Relaxed structures from a DFT study of Hf on Al's site in Al7BN8 (Cm)

They can include metastable forms and reference structures, such as a clean host or a free molecule. Learned potentials proposed many of the starting structures, and made any amorphous part.

A periodic cell (Al41B6HfN48, charge +1), relaxed in r2SCAN:
96
Lattice="9.7657 0 0.0055 4.8829 -9.1373 0.0027 -0.0177 0 -10.5579" pbc="T T T"
N 12.86 -6.102 -10.534
N 8.015 -3.023 -10.538
Al 9.888 -3.04 -10.536
N 5.439 -7.645 -9.637
Hf 7.469 -7.638 -9.626
N 10.274 -7.588 -9.629
Al 12.215 -7.582 -9.637
Al 2.49 -4.607 -9.638
N 5.487 -4.554 -9.636
N 10.38 -4.579 -9.625
Al 7.365 -4.487 -9.639
Al 2.482 -1.558 -9.643
N 5.496 -1.566 -9.627
Al 7.372 -1.556 -9.631
N 10.372 -1.488 -9.634
Al 4.953 -4.584 -7.854
Al 9.838 -4.554 -7.851
Al 4.953 -1.521 -7.851
Al 4.913 -7.609 -7.828
Al 9.887 -7.625 -7.792
N 12.769 -7.496 -7.796
N 3.039 -4.703 -7.8
N 7.92 -4.451 -7.8
N 7.925 -1.654 -7.797
Al 9.841 -1.537 -7.849
N 3.034 -1.397 -7.799
N 7.967 -7.755 -7.648
N 5.541 -6.101 -6.996
N 10.592 -6.079 -6.998
B 12.215 -6.084 -6.982
Al 2.499 -3.057 -6.982
N 5.707 -3.053 -7.016
B 7.332 -3.041 -6.99
N 10.427 -3.046 -6.992
N 0.825 0.001 -7.007
N 5.549 -0.022 -6.979
Al 7.383 -0.019 -6.969
Al 7.377 -6.065 -6.93
B 2.453 -0.023 -6.932
N 12.747 -6.098 -5.399
N 7.862 -3.045 -5.409
N 2.972 -0.028 -5.367
Al 4.878 -6.094 -5.273
N 3.137 -3.057 -5.265
Al 5.011 -3.05 -5.26
Al 9.761 -3.049 -5.278
Al 4.876 -0.015 -5.265
N 8.021 -0.003 -5.251
N 8.02 -6.084 -5.225
Al 9.896 -6.088 -5.24
Al 0.128 -0.006 -5.247
Al 12.259 -7.652 -4.366
N 5.5 -7.592 -4.358
Al 7.378 -7.586 -4.361
N 10.377 -7.646 -4.36
N 5.494 -4.596 -4.362
Al 7.371 -4.585 -4.37
Al 2.5 -4.542 -4.373
N 10.387 -4.54 -4.359
Al 2.487 -1.585 -4.366
N 10.375 -1.557 -4.352
N 5.503 -1.508 -4.358
Al 7.381 -1.493 -4.366
Al 4.961 -7.626 -2.586
Al 9.841 -7.602 -2.585
Al 9.843 -4.574 -2.589
Al 4.958 -4.55 -2.587
Al 4.959 -1.547 -2.589
Al 9.839 -1.517 -2.578
N 12.812 -7.746 -2.521
N 7.92 -7.484 -2.512
N 7.921 -4.678 -2.545
N 3.044 -4.447 -2.526
N 3.042 -1.679 -2.538
N 7.926 -1.391 -2.519
B 7.34 -6.049 -1.775
Al 2.498 -0.034 -1.764
N 5.713 -0.003 -1.759
N 5.711 -6.085 -1.74
N 10.437 -6.09 -1.734
Al 12.274 -6.095 -1.717
B 2.458 -3.063 -1.73
N 5.549 -3.046 -1.712
Al 7.388 -3.038 -1.705
N 10.594 -3.05 -1.732
N 0.662 -0.001 -1.713
B 7.339 0 -1.74
N 7.908 -5.987 -0.191
N 12.715 -9.132 -0.114
N 2.99 -3.076 -0.126
Al 4.982 -6.074 0.004
Al 9.813 -6.039 -0.025
Al 4.887 -3.054 -0.001
N 3.187 -0.122 -0.05
Al 5.08 -0.043 -0.005
Al 9.728 -0.02 -0.011

A periodic cell (Al41B6HfN48, charge -1), relaxed in r2SCAN:
96
Lattice="9.7657 0 0.0055 4.8829 -9.1373 0.0027 -0.0177 0 -10.5579" pbc="T T T"
Al 5.066 -0.037 -10.553
N 12.878 -6.098 -10.527
Al 9.738 -6.045 -10.527
Al 4.904 -3.064 -10.543
N 8.022 -3.067 -10.511
Al 9.891 -3.041 -10.527
N 5.418 -7.631 -9.629
N 10.329 -7.607 -9.636
Al 12.238 -7.586 -9.625
Hf 7.47 -7.549 -9.568
Al 2.5 -4.605 -9.627
N 5.521 -4.559 -9.631
Al 7.454 -4.623 -9.556
N 10.401 -4.563 -9.627
N 5.509 -1.565 -9.621
Al 7.385 -1.578 -9.617
Al 2.507 -1.537 -9.646
N 10.388 -1.487 -9.631
Al 9.763 -4.59 -7.867
Al 4.937 -7.607 -7.815
Al 9.799 -7.57 -7.819
N 12.794 -7.476 -7.782
N 3.062 -4.709 -7.791
Al 4.993 -4.565 -7.849
N 7.925 -1.575 -7.789
N 3.035 -1.461 -7.8
Al 4.946 -1.497 -7.844
Al 9.833 -1.545 -7.842
N 7.88 -4.226 -7.69
N 7.917 -7.93 -7.567
Al 7.469 -6.049 -7.116
N 10.42 -9.116 -6.983
Al 12.256 -9.11 -6.964
N 5.58 -6.091 -7.009
N 10.62 -6.073 -6.989
B 12.232 -6.079 -6.988
Al 2.494 -3.083 -6.981
N 10.421 -3.067 -6.992
N 5.688 -3.003 -6.994
B 7.343 -2.974 -6.965
N 0.804 -0.029 -6.991
B 2.455 -0.065 -6.927
N 12.775 -6.092 -5.388
N 7.866 -2.989 -5.362
Al 4.914 -6.088 -5.294
N 8.028 -6.076 -5.306
Al 9.896 -6.083 -5.255
Al 5.005 -3.031 -5.256
Al 9.76 -3.047 -5.276
N 2.976 -0.067 -5.339
Al 4.875 -0.001 -5.269
N 12.896 -9.127 -5.233
N 3.131 -3.06 -5.249
Al 0.121 -0.012 -5.246
N 5.508 -7.592 -4.372
Al 7.392 -7.586 -4.423
N 10.388 -7.631 -4.355
Al 12.267 -7.635 -4.36
N 5.502 -4.583 -4.374
Al 7.384 -4.578 -4.426
Al 2.506 -4.549 -4.367
N 10.396 -4.542 -4.352
Al 2.488 -1.589 -4.344
N 10.376 -1.556 -4.336
N 5.5 -1.492 -4.341
Al 7.379 -1.476 -4.337
Al 4.968 -7.622 -2.596
Al 9.84 -7.597 -2.58
N 7.927 -7.51 -2.585
N 7.924 -4.665 -2.606
Al 4.965 -4.552 -2.598
Al 9.839 -4.58 -2.582
Al 4.963 -1.542 -2.571
Al 9.845 -1.516 -2.563
N 12.817 -7.742 -2.516
N 3.05 -4.451 -2.522
N 3.045 -1.682 -2.518
N 7.932 -1.393 -2.493
N 5.693 -6.084 -1.773
B 7.355 -6.051 -1.813
N 5.726 0 -1.752
N 5.557 -9.131 -1.71
N 10.434 -6.089 -1.707
Al 12.271 -6.095 -1.699
B 2.474 -3.061 -1.715
N 5.559 -3.051 -1.712
Al 7.402 -3.068 -1.686
N 10.6 -3.048 -1.726
Al 2.519 -0.014 -1.745
B 7.352 -0.009 -1.725
N 7.887 -5.989 -0.372
N 3.014 -3.075 -0.122
N 7.858 -0.006 -0.111
Al 5.004 -6.064 -0.001
N 3.22 -0.094 -0.041
Al 9.752 -0.012 0.002

A periodic cell (Al41B6HfN48, charge -3), relaxed in r2SCAN:
96
Lattice="9.7657 0 0.0055 4.8829 -9.1373 0.0027 -0.0177 0 -10.5579" pbc="T T T"
Al 4.893 -3.071 -10.546
N 8 -3.079 -10.49
Al 9.868 -3.029 -10.525
Al 5.04 -0.05 -10.548
N 10.322 -7.607 -9.652
Al 12.24 -7.59 -9.696
Al 2.497 -4.598 -9.696
N 5.411 -7.625 -9.63
Hf 7.453 -7.528 -9.568
N 5.524 -4.568 -9.63
N 10.39 -4.561 -9.644
N 5.496 -1.573 -9.605
Al 7.373 -1.591 -9.588
Al 2.494 -1.517 -9.613
N 10.374 -1.479 -9.616
Al 7.458 -4.641 -9.54
N 12.786 -7.496 -7.865
N 3.055 -4.689 -7.874
Al 4.981 -4.573 -7.85
Al 9.767 -4.582 -7.876
Al 4.923 -7.597 -7.815
Al 9.804 -7.581 -7.831
N 7.921 -1.575 -7.759
N 3.032 -1.458 -7.769
Al 4.942 -1.503 -7.828
Al 9.83 -1.539 -7.826
N 7.887 -4.218 -7.678
N 7.923 -7.935 -7.571
B 12.237 -6.078 -7.07
Al 7.459 -6.047 -7.111
N 10.425 -9.117 -6.983
N 5.572 -6.09 -6.993
N 10.592 -6.072 -7.038
Al 2.501 -3.113 -6.963
N 10.425 -3.066 -6.992
N 5.685 -3.007 -6.987
N 0.802 -0.023 -6.986
Al 12.263 -9.08 -6.946
B 7.358 -2.968 -6.945
B 2.471 -0.07 -6.915
N 12.749 -6.091 -5.621
N 7.882 -2.979 -5.355
Al 9.784 -9.128 -5.252
N 8.044 -6.076 -5.31
Al 9.928 -6.083 -5.265
Al 9.786 -3.057 -5.262
N 2.994 -0.077 -5.336
N 12.897 -9.079 -5.208
Al 4.853 -6.089 -5.246
N 3.131 -3.108 -5.225
Al 5.001 -3.038 -5.244
Al 0.118 -0.006 -5.235
N 5.534 -7.607 -4.377
Al 7.405 -7.586 -4.414
N 10.412 -7.625 -4.36
N 5.527 -4.57 -4.379
Al 7.395 -4.58 -4.416
N 10.419 -4.55 -4.356
Al 12.343 -7.483 -4.272
Al 2.579 -4.699 -4.281
Al 2.496 -1.613 -4.331
N 10.379 -1.555 -4.333
N 5.503 -1.494 -4.337
Al 7.386 -1.45 -4.323
Al 4.875 -7.564 -2.619
Al 9.883 -7.61 -2.583
N 7.956 -7.498 -2.58
N 7.949 -4.68 -2.601
Al 4.874 -4.612 -2.62
Al 9.88 -4.57 -2.585
Al 4.947 -1.565 -2.563
Al 9.829 -1.496 -2.557
N 3.036 -1.607 -2.507
N 7.923 -1.468 -2.483
N 12.766 -7.965 -2.403
N 2.998 -4.232 -2.412
Al 12.352 -6.095 -1.911
N 5.734 -6.087 -1.752
B 7.382 -6.054 -1.814
N 5.54 -9.098 -1.716
Al 7.385 -9.107 -1.742
N 10.472 -6.09 -1.734
N 5.542 -3.088 -1.715
Al 7.386 -3.112 -1.683
B 2.473 -2.988 -1.688
N 10.569 -3.003 -1.705
B 7.35 -0.081 -1.696
N 5.696 -0.048 -1.729
N 7.922 -5.989 -0.371
N 12.891 -6.095 -0.052
N 3.005 -3.018 -0.08
N 7.85 -0.061 -0.07
Al 4.99 -6.062 -0.019
Al 9.793 -6.047 -0.017
N 3.196 -0.08 -0.021
Al 9.741 -0.006 -0.006

A periodic cell (Al41B6HfN48, charge -2, atomic moments summing to 0.4 μB), relaxed in r2SCAN:
96
Lattice="9.7657 0 0.0055 4.8829 -9.1373 0.0027 -0.0177 0 -10.5579" pbc="T T T"
Al 4.898 -3.066 -10.543
N 8.011 -3.074 -10.499
Al 9.88 -3.036 -10.525
Al 5.055 -0.044 -10.55
Al 12.238 -7.587 -9.664
Al 2.498 -4.601 -9.665
N 5.416 -7.627 -9.631
N 10.325 -7.606 -9.644
Hf 7.464 -7.536 -9.567
N 5.523 -4.563 -9.632
N 10.395 -4.563 -9.636
N 5.503 -1.569 -9.611
Al 7.379 -1.585 -9.601
Al 2.5 -1.525 -9.627
N 10.381 -1.484 -9.622
Al 7.457 -4.633 -9.549
Al 4.987 -4.568 -7.852
Al 9.766 -4.586 -7.872
Al 4.93 -7.602 -7.818
Al 9.802 -7.576 -7.825
N 12.79 -7.487 -7.828
N 3.059 -4.698 -7.838
N 7.922 -1.576 -7.771
N 3.033 -1.458 -7.78
Al 4.944 -1.499 -7.835
Al 9.831 -1.542 -7.834
N 7.884 -4.221 -7.683
N 7.92 -7.932 -7.569
Al 7.466 -6.048 -7.116
N 10.422 -9.116 -6.982
Al 12.259 -9.094 -6.954
N 5.578 -6.09 -7.004
N 10.606 -6.072 -7.013
B 12.238 -6.079 -7.029
Al 2.497 -3.099 -6.972
N 10.422 -3.066 -6.991
N 5.685 -3.005 -6.989
B 7.351 -2.97 -6.954
N 0.801 -0.026 -6.987
B 2.464 -0.069 -6.92
N 12.765 -6.091 -5.528
N 7.873 -2.985 -5.359
Al 9.771 -9.132 -5.259
Al 4.887 -6.088 -5.279
N 8.033 -6.076 -5.307
Al 9.909 -6.083 -5.26
Al 9.773 -3.053 -5.268
Al 4.999 -3.034 -5.25
N 2.984 -0.072 -5.337
N 12.893 -9.098 -5.217
N 3.127 -3.088 -5.234
Al 0.116 -0.01 -5.241
N 5.515 -7.598 -4.373
Al 7.396 -7.587 -4.419
N 10.401 -7.627 -4.356
N 5.509 -4.578 -4.376
Al 7.387 -4.579 -4.422
N 10.408 -4.547 -4.353
Al 12.305 -7.555 -4.314
Al 2.541 -4.628 -4.323
Al 2.491 -1.602 -4.337
N 10.376 -1.556 -4.335
N 5.5 -1.494 -4.339
Al 7.382 -1.463 -4.33
Al 4.928 -7.602 -2.602
Al 9.86 -7.603 -2.582
N 7.94 -7.502 -2.583
N 7.934 -4.674 -2.605
Al 4.925 -4.574 -2.604
Al 9.858 -4.576 -2.583
Al 4.956 -1.551 -2.567
Al 9.838 -1.51 -2.559
N 3.027 -4.319 -2.455
N 3.042 -1.641 -2.512
N 7.929 -1.434 -2.489
N 12.795 -7.877 -2.446
N 5.708 -6.085 -1.764
B 7.37 -6.053 -1.817
Al 12.312 -6.096 -1.812
N 5.551 -9.118 -1.711
Al 7.395 -9.129 -1.741
N 10.455 -6.09 -1.723
N 5.553 -3.067 -1.712
Al 7.396 -3.089 -1.683
B 2.477 -3.026 -1.703
N 10.584 -3.027 -1.715
N 5.712 -0.024 -1.74
B 7.355 -0.043 -1.711
N 7.904 -5.989 -0.374
N 3.01 -3.043 -0.097
N 7.855 -0.035 -0.087
Al 4.995 -6.063 -0.009
N 12.891 -6.096 -0.019
Al 9.775 -6.047 0.005
N 3.209 -0.086 -0.03
Al 9.747 -0.01 0

A periodic cell (Al41B6HfN48, atomic moments summing to 0.5 μB), relaxed in r2SCAN:
96
Lattice="9.7657 0 0.0055 4.8829 -9.1373 0.0027 -0.0177 0 -10.5579" pbc="T T T"
Al 4.882 -3.059 -10.553
N 12.866 -6.1 -10.532
N 8.014 -3.047 -10.528
Al 9.886 -3.041 -10.533
N 5.423 -7.633 -9.63
Hf 7.48 -7.552 -9.577
N 10.303 -7.599 -9.632
Al 12.226 -7.585 -9.635
Al 2.487 -4.607 -9.637
N 5.502 -4.556 -9.636
Al 7.404 -4.557 -9.613
N 10.378 -4.578 -9.627
N 5.5 -1.566 -9.625
Al 7.375 -1.569 -9.628
Al 2.495 -1.544 -9.645
N 10.378 -1.488 -9.633
Al 4.966 -4.578 -7.855
Al 9.808 -4.564 -7.856
Al 4.919 -7.612 -7.821
Al 9.841 -7.614 -7.805
N 12.776 -7.492 -7.792
N 3.042 -4.711 -7.799
N 7.922 -1.624 -7.796
Al 4.948 -1.516 -7.849
Al 9.835 -1.54 -7.846
N 3.034 -1.435 -7.799
N 7.904 -4.345 -7.747
N 7.941 -7.862 -7.576
N 5.554 -6.098 -7.003
Al 7.413 -6.072 -7.019
N 10.593 -6.08 -7
B 12.217 -6.086 -6.986
Al 2.496 -3.072 -6.98
N 10.423 -3.054 -6.991
N 5.698 -3.036 -7.009
B 7.339 -3.022 -6.983
N 0.81 -0.016 -6.998
N 5.544 -0.01 -6.981
Al 7.379 -0.005 -6.968
B 2.456 -0.047 -6.918
N 12.754 -6.099 -5.398
N 7.862 -3.023 -5.391
Al 4.889 -6.095 -5.284
N 8.017 -6.083 -5.268
N 3.133 -3.061 -5.256
Al 5.007 -3.044 -5.26
Al 9.758 -3.049 -5.277
N 2.975 -0.052 -5.344
Al 4.875 -0.012 -5.266
Al 9.889 -6.089 -5.25
Al 0.123 -0.011 -5.246
N 8.017 0 -5.244
N 5.499 -7.594 -4.364
Al 7.38 -7.588 -4.39
N 10.379 -7.64 -4.36
Al 12.259 -7.647 -4.365
N 5.493 -4.593 -4.37
Al 7.372 -4.586 -4.402
Al 2.499 -4.549 -4.372
N 10.387 -4.544 -4.359
Al 2.484 -1.591 -4.353
N 5.5 -1.505 -4.35
Al 7.378 -1.489 -4.355
N 10.372 -1.559 -4.343
Al 4.96 -7.624 -2.589
Al 9.836 -7.602 -2.585
N 7.921 -7.503 -2.553
N 7.92 -4.663 -2.584
Al 4.955 -4.551 -2.595
Al 9.838 -4.577 -2.59
Al 4.956 -1.544 -2.581
Al 9.839 -1.516 -2.57
N 12.809 -7.746 -2.52
N 3.041 -4.449 -2.526
N 3.038 -1.68 -2.525
N 7.927 -1.392 -2.51
N 5.695 -6.082 -1.761
B 7.346 -6.043 -1.802
N 5.716 -0.002 -1.756
N 5.548 -9.134 -1.709
N 10.433 -6.09 -1.725
Al 12.27 -6.096 -1.71
B 2.461 -3.063 -1.724
N 5.548 -3.049 -1.714
Al 7.39 -3.049 -1.7
N 10.592 -3.05 -1.73
Al 2.507 -0.023 -1.747
B 7.342 -0.007 -1.736
N 7.894 -5.971 -0.318
N 2.997 -3.075 -0.123
N 7.844 -0.002 -0.113
Al 4.99 -6.069 -0.003
Al 9.779 -6.049 -0.007
N 3.202 -0.096 -0.036
Al 5.077 -0.04 -0.001
Al 9.739 -0.013 -0.002

A periodic cell (Al41B6HfN48, charge -5), relaxed in r2SCAN:
96
Lattice="9.7657 0 0.0055 4.8829 -9.1373 0.0027 -0.0177 0 -10.5579" pbc="T T T"
Al 4.903 -3.068 -10.551
N 7.992 -3.076 -10.484
Al 9.862 -3.036 -10.524
Al 9.65 -0.011 -10.454
Al 12.292 -7.653 -9.653
N 5.442 -7.586 -9.662
N 10.338 -7.616 -9.665
Al 2.496 -4.61 -9.697
Hf 7.458 -7.535 -9.557
N 5.511 -4.564 -9.631
N 10.387 -4.569 -9.648
N 5.509 -1.574 -9.621
Al 2.508 -1.524 -9.612
Al 7.412 -1.532 -9.557
N 10.413 -1.52 -9.641
Al 7.45 -4.664 -9.531
Al 4.793 -7.734 -7.886
N 3.02 -4.617 -7.871
Al 4.94 -4.616 -7.851
Al 9.745 -4.532 -7.871
Al 9.713 -1.392 -7.883
Al 9.848 -7.572 -7.837
N 12.673 -7.274 -7.803
Al 4.985 -1.518 -7.835
N 3.074 -1.436 -7.773
N 7.86 -4.298 -7.652
N 7.818 -1.77 -7.686
N 7.975 -7.916 -7.555
Al 12.36 -9.087 -7.119
Al 7.416 -6.094 -7.102
B 12.188 -6.01 -7.054
N 10.474 -9.119 -7.01
N 5.518 -6.164 -7.021
N 10.531 -6.012 -7.019
N 5.64 -3.066 -6.981
Al 2.465 -3.047 -6.982
N 10.384 -2.988 -7.02
N 0.907 -0.024 -6.952
B 7.323 -3.038 -6.942
B 2.508 -0.056 -6.905
N 12.714 -6.032 -5.583
Al 9.818 -9.123 -5.286
N 12.904 -9.08 -5.281
Al 4.834 -6.103 -5.269
N 8.003 -6.085 -5.286
Al 9.882 -6.065 -5.268
Al 4.969 -3.047 -5.256
N 7.863 -3.017 -5.336
Al 9.764 -3.034 -5.284
N 3.035 -0.07 -5.315
Al 0.127 -0.002 -5.259
N 3.098 -3.082 -5.228
N 5.523 -7.612 -4.368
Al 7.394 -7.6 -4.405
N 10.407 -7.609 -4.382
N 5.5 -4.578 -4.389
Al 7.369 -4.585 -4.402
N 10.393 -4.532 -4.36
N 5.499 -1.501 -4.36
Al 7.387 -1.456 -4.378
Al 12.332 -7.501 -4.331
Al 2.551 -4.663 -4.288
Al 2.483 -1.591 -4.331
N 10.368 -1.542 -4.324
Al 4.847 -7.558 -2.615
Al 9.87 -7.614 -2.601
N 7.947 -7.508 -2.582
N 7.939 -4.684 -2.597
Al 4.84 -4.645 -2.633
Al 9.867 -4.566 -2.586
Al 4.929 -1.571 -2.586
N 12.73 -7.974 -2.478
N 3.015 -1.603 -2.509
N 7.903 -1.485 -2.536
Al 9.806 -1.477 -2.544
N 2.97 -4.223 -2.424
Al 12.356 -6.111 -1.918
N 5.746 -6.082 -1.76
B 7.376 -6.052 -1.811
N 5.66 -0.053 -1.774
B 7.325 -0.09 -1.753
N 5.503 -9.088 -1.675
Al 7.353 -9.104 -1.72
N 10.469 -6.093 -1.749
N 5.526 -3.099 -1.736
Al 7.376 -3.106 -1.684
B 2.456 -2.981 -1.692
N 10.552 -3.003 -1.71
N 7.928 -5.998 -0.383
N 7.788 -0.077 -0.231
N 12.896 -6.114 -0.063
N 3.013 -3.029 -0.093
Al 5.002 -6.059 -0.027
Al 9.796 -6.061 -0.013
N 3.211 -0.089 -0.028
Al 5.077 -0.052 -0.006

A periodic cell (Al41B6HfN48, charge -4, atomic moments summing to 0.5 μB), relaxed in r2SCAN:
96
Lattice="9.7657 0 0.0055 4.8829 -9.1373 0.0027 -0.0177 0 -10.5579" pbc="T T T"
Al 5.008 -6.084 -10.548
Al 9.792 -6.044 -10.548
N 7.996 -3.1 -10.49
Al 9.866 -3.046 -10.524
N 10.349 -7.636 -9.671
Al 12.26 -7.605 -9.699
Al 2.527 -4.605 -9.697
N 10.434 -4.554 -9.653
N 5.427 -7.649 -9.637
N 5.482 -4.543 -9.636
N 5.5 -1.574 -9.609
Al 7.377 -1.603 -9.595
Al 2.486 -1.517 -9.626
N 10.368 -1.497 -9.619
Hf 7.565 -7.479 -9.543
Al 7.417 -4.68 -9.526
N 12.805 -7.497 -7.863
N 3.066 -4.696 -7.866
Al 9.736 -4.639 -7.909
Al 4.959 -7.591 -7.838
Al 9.796 -7.541 -7.847
Al 4.985 -4.577 -7.847
N 7.92 -1.572 -7.762
Al 9.829 -1.554 -7.831
N 3.028 -1.471 -7.774
Al 4.939 -1.492 -7.834
N 7.872 -4.202 -7.68
N 7.938 -7.958 -7.552
Al 7.439 -6.048 -7.157
B 12.25 -6.082 -7.061
N 10.429 -9.104 -6.992
Al 12.267 -9.073 -6.954
N 5.55 -6.086 -6.961
N 10.633 -6.076 -7.024
Al 2.491 -3.126 -6.974
N 10.414 -3.094 -7.006
N 5.677 -2.997 -6.986
B 7.35 -2.963 -6.953
N 0.804 -0.037 -6.986
B 2.467 -0.078 -6.919
N 12.752 -6.097 -5.599
N 7.88 -2.98 -5.36
Al 9.784 -9.126 -5.264
N 8.045 -6.079 -5.327
Al 9.93 -6.089 -5.274
Al 9.783 -3.071 -5.276
N 2.995 -0.088 -5.331
N 12.896 -9.083 -5.208
Al 4.849 -6.094 -5.232
N 3.125 -3.115 -5.23
Al 4.996 -3.04 -5.248
Al 0.118 -0.01 -5.242
N 5.538 -7.616 -4.374
Al 7.41 -7.589 -4.424
N 10.413 -7.628 -4.357
N 5.526 -4.569 -4.375
Al 7.395 -4.585 -4.431
N 10.421 -4.557 -4.355
Al 12.344 -7.492 -4.271
Al 2.58 -4.702 -4.281
Al 2.491 -1.619 -4.337
N 10.374 -1.566 -4.342
N 5.502 -1.496 -4.344
Al 7.385 -1.457 -4.327
Al 4.878 -7.563 -2.615
Al 9.886 -7.611 -2.578
N 7.962 -7.502 -2.59
N 7.953 -4.679 -2.62
Al 4.875 -4.626 -2.615
Al 9.881 -4.581 -2.583
Al 4.944 -1.569 -2.571
Al 9.827 -1.505 -2.563
N 3.034 -1.616 -2.522
N 7.923 -1.478 -2.489
N 12.767 -7.975 -2.408
N 2.998 -4.237 -2.416
Al 12.366 -6.103 -1.902
B 7.394 -6.056 -1.816
N 5.538 -9.107 -1.73
Al 7.383 -9.113 -1.742
N 5.749 -6.09 -1.746
N 10.489 -6.095 -1.732
N 5.541 -3.091 -1.724
Al 7.387 -3.124 -1.684
B 2.472 -2.991 -1.689
N 10.567 -3.01 -1.711
N 5.699 -0.058 -1.735
B 7.353 -0.092 -1.695
N 7.968 -5.972 -0.401
N 12.911 -6.108 -0.055
N 3.008 -3.02 -0.093
N 7.866 -0.078 -0.081
Al 4.902 -3.062 0.003
N 3.186 -0.115 -0.047
Al 5.044 -0.061 0.001
Al 9.764 -0.01 -0.004

A periodic cell (Al41B6HfN48, charge +1), relaxed in r2SCAN:
96
Lattice="9.7657 0 0.0055 4.8829 -9.1373 0.0027 -0.0177 0 -10.5579" pbc="T T T"
Al 4.866 -3.038 -10.554
N 12.89 -6.096 -10.532
N 8.012 -3.037 -10.53
Al 9.888 -3.045 -10.527
N 3.13 -0.015 -10.549
Al 5.002 -0.009 -10.546
N 5.538 -7.635 -9.767
Al 7.429 -7.636 -9.698
Al 12.202 -7.582 -9.677
N 10.329 -7.586 -9.635
Al 2.485 -4.602 -9.649
N 10.374 -4.593 -9.63
N 5.486 -4.545 -9.633
Al 7.372 -4.528 -9.649
Al 7.364 -1.553 -9.646
Al 2.487 -1.49 -9.642
N 5.488 -1.546 -9.631
N 10.366 -1.482 -9.622
Al 9.805 -7.62 -7.85
Al 9.833 -4.564 -7.859
Al 4.944 -4.518 -7.862
Al 9.817 -1.604 -7.851
Al 4.951 -1.503 -7.858
N 7.842 -7.731 -7.801
Hf 5.01 -7.633 -7.846
N 12.727 -7.488 -7.805
N 3.03 -4.703 -7.799
N 7.92 -4.424 -7.804
N 7.91 -1.644 -7.797
N 3.043 -1.407 -7.792
N 10.392 -9.127 -6.987
N 10.563 -6.089 -7.001
B 12.18 -6.066 -6.982
Al 7.424 -6.044 -6.96
Al 2.495 -3.055 -6.973
N 10.426 -3.078 -6.98
N 5.706 -3.021 -7.007
B 7.33 -3.041 -6.988
B 2.477 -0.08 -6.952
Al 7.336 -0.026 -6.968
N 5.575 -5.976 -6.929
N 0.867 -0.146 -6.933
N 12.739 -6.091 -5.398
N 7.862 -3.046 -5.402
N 2.99 -0.015 -5.388
N 3.137 -3.052 -5.255
Al 9.76 -3.065 -5.267
Al 4.882 -0.001 -5.261
N 8.015 -0.002 -5.261
Al 4.867 -6.057 -5.221
N 8.024 -6.089 -5.239
Al 9.898 -6.092 -5.234
Al 5.013 -3.034 -5.249
Al 0.119 -0.043 -5.197
N 5.497 -7.591 -4.378
Al 7.385 -7.586 -4.365
Al 12.258 -7.649 -4.358
Al 7.383 -4.594 -4.354
Al 2.491 -4.531 -4.355
Al 2.503 -1.571 -4.351
N 5.503 -1.494 -4.351
Al 7.378 -1.497 -4.357
N 10.383 -7.642 -4.35
N 5.504 -4.57 -4.341
N 10.383 -4.549 -4.342
N 10.386 -1.583 -4.334
Al 4.965 -7.626 -2.588
Al 9.844 -7.601 -2.573
Al 9.848 -4.58 -2.567
Al 4.959 -4.537 -2.574
Al 4.966 -1.535 -2.574
Al 9.843 -1.532 -2.569
N 12.814 -7.742 -2.521
N 7.926 -7.487 -2.521
N 7.932 -4.69 -2.517
N 3.046 -4.439 -2.514
N 3.051 -1.657 -2.515
N 7.928 -1.395 -2.518
N 5.715 -6.081 -1.766
N 10.598 -9.135 -1.735
B 7.347 -6.08 -1.737
N 10.438 -6.094 -1.712
Al 12.274 -6.091 -1.707
B 2.461 -3.045 -1.714
N 5.554 -3.04 -1.702
Al 7.392 -3.044 -1.698
N 10.599 -3.05 -1.718
N 0.67 -0.009 -1.747
Al 2.508 -0.006 -1.716
B 7.34 0 -1.732
N 12.745 -9.134 -0.118
N 7.875 -6.071 -0.136
N 2.986 -3.046 -0.112
Al 5.017 -6.057 -0.03
Al 9.768 -6.075 -0.007
Al 9.757 -0.026 -0.048
